Relaxed crystal structures

Mn3Ru3GeAs2 (P-62m), relaxed in r2SCAN:
{"group": "P-62m", "cell": {"a": 6.637, "c": 3.461}, "sites": [["Mn", "3f", 0.3963, 0, 0], ["Ru", "3g", 0.7366, 0, 0.5], ["Ge", "1a", 0, 0, 0], ["As", "2d", "1/3", "2/3", 0.5]]}

Mn3Os3SiAs2 (P-62m), relaxed in r2SCAN:
{"group": "P-62m", "cell": {"a": 6.63, "c": 3.42}, "sites": [["Mn", "3f", 0.3919, 0, 0], ["Os", "3g", 0.7423, 0, 0.5], ["Si", "1a", 0, 0, 0], ["As", "2d", "1/3", "2/3", 0.5]]}

Mn3Fe3GeAs2 (P-62m), relaxed in r2SCAN:
{"group": "P-62m", "cell": {"a": 6.217, "c": 3.826}, "sites": [["Mn", "3f", 0.4127, 0, 0], ["Fe", "3g", 0.7633, 0, 0.5], ["Ge", "1a", 0, 0, 0], ["As", "2d", "1/3", "2/3", 0.5]]}

Mn3Ru3BAs2 (P-62m), relaxed in r2SCAN:
{"group": "P-62m", "cell": {"a": 6.54, "c": 3.217}, "sites": [["Mn", "3f", 0.3821, 0, 0], ["Ru", "3g", 0.7551, 0, 0.5], ["B", "1a", 0, 0, 0], ["As", "2d", "1/3", "2/3", 0.5]]}

Mn3Ru3AlAs2 (P-62m), relaxed in r2SCAN:
{"group": "P-62m", "cell": {"a": 6.664, "c": 3.399}, "sites": [["Mn", "3f", 0.3947, 0, 0], ["Ru", "3g", 0.7323, 0, 0.5], ["Al", "1a", 0, 0, 0], ["As", "2d", "1/3", "2/3", 0.5]]}

Mn3Ru3BAs2 (P-6), relaxed in r2SCAN:
{"group": "P-6", "cell": {"a": 6.505, "c": 3.345}, "sites": [["Mn", "3j", 0.4364, 0.0517, 0], ["Ru", "3k", 0.7341, 0.0091, 0.5], ["As", "1a", 0, 0, 0], ["As", "1d", "1/3", "2/3", 0.5], ["B", "1f", "2/3", "1/3", 0.5]]}
